Relaxed crystal structures

W2RhIr2B5 (Imm2), relaxed in r2SCAN:
{"group": "Imm2", "cell": {"a": 2.879, "b": 15.679, "c": 4.687}, "sites": [["W", "4d", 0, 0.3488, 0], ["Rh", "2a", 0, 0, 0.4991], ["Ir", "4d", 0, 0.0946, 0.0022], ["B", "2b", 0, 0.5, 0.6533], ["B", "4d", 0, 0.2207, 0.801], ["B", "4d", 0, 0.2215, 0.2007]]}

WB5 (P-6m2), relaxed in r2SCAN:
{"group": "P-6m2", "cell": {"a": 5.184, "c": 6.353}, "sites": [["W", "1a", 0, 0, 0], ["W", "1c", "1/3", "2/3", 0], ["W", "1f", "2/3", "1/3", 0.5], ["B", "3k", 0.1193, 0.8807, 0.5], ["B", "12o", 0.3321, -0.0025, 0.2527]]}

WRe2B6 (Cmcm), relaxed in r2SCAN:
{"group": "Cmcm", "cell": {"a": 8.723, "b": 5.035, "c": 7.551}, "sites": [["W", "4c", 0, 0.3318, 0.25], ["Re", "8g", 0.3326, 0.3333, 0.25], ["B", "8f", 0, 0.3319, 0.5443], ["B", "16h", 0.333, 0.3335, 0.5457]]}

Ti2WB6 (P6/mmm), relaxed in r2SCAN:
{"group": "P6/mmm", "cell": {"a": 5.267, "c": 3.19}, "sites": [["W", "1a", 0, 0, 0], ["Ti", "2c", "1/3", "2/3", 0], ["B", "6k", 0.335, 0, 0.5]]}

VWB4 (P63mc), relaxed in r2SCAN:
{"group": "P6_3mc", "cell": {"a": 2.97, "c": 13.658}, "sites": [["W", "2b", "1/3", "2/3", 0.1324], ["V", "2b", "1/3", "2/3", 0.3585], ["B", "2a", 0, 0, 0.2535], ["B", "2b", "1/3", "2/3", 0.7504], ["B", "2b", "1/3", "2/3", 0.9707], ["B", "2b", "1/3", "2/3", 0.5154]]}

W2CrB6 (Cmcm), relaxed in r2SCAN:
{"group": "Cmcm", "cell": {"a": 8.658, "b": 4.992, "c": 7.571}, "sites": [["Cr", "4c", 0, 0.335, 0.25], ["W", "8g", 0.3347, 0.3315, 0.25], ["B", "8f", 0, 0.3349, 0.5373], ["B", "16h", 0.3344, 0.3322, 0.5436]]}

WRe2B6 (Cmcm), relaxed in r2SCAN:
{"group": "Cmcm", "cell": {"a": 2.904, "b": 15.127, "c": 7.551}, "sites": [["W", "4c", 0, 0.1115, 0.25], ["Re", "4c", 0, 0.4443, 0.25], ["Re", "4c", 0, 0.7774, 0.25], ["B", "8f", 0, 0.1109, 0.5466], ["B", "8f", 0, 0.4448, 0.5433], ["B", "8f", 0, 0.7778, 0.5456]]}
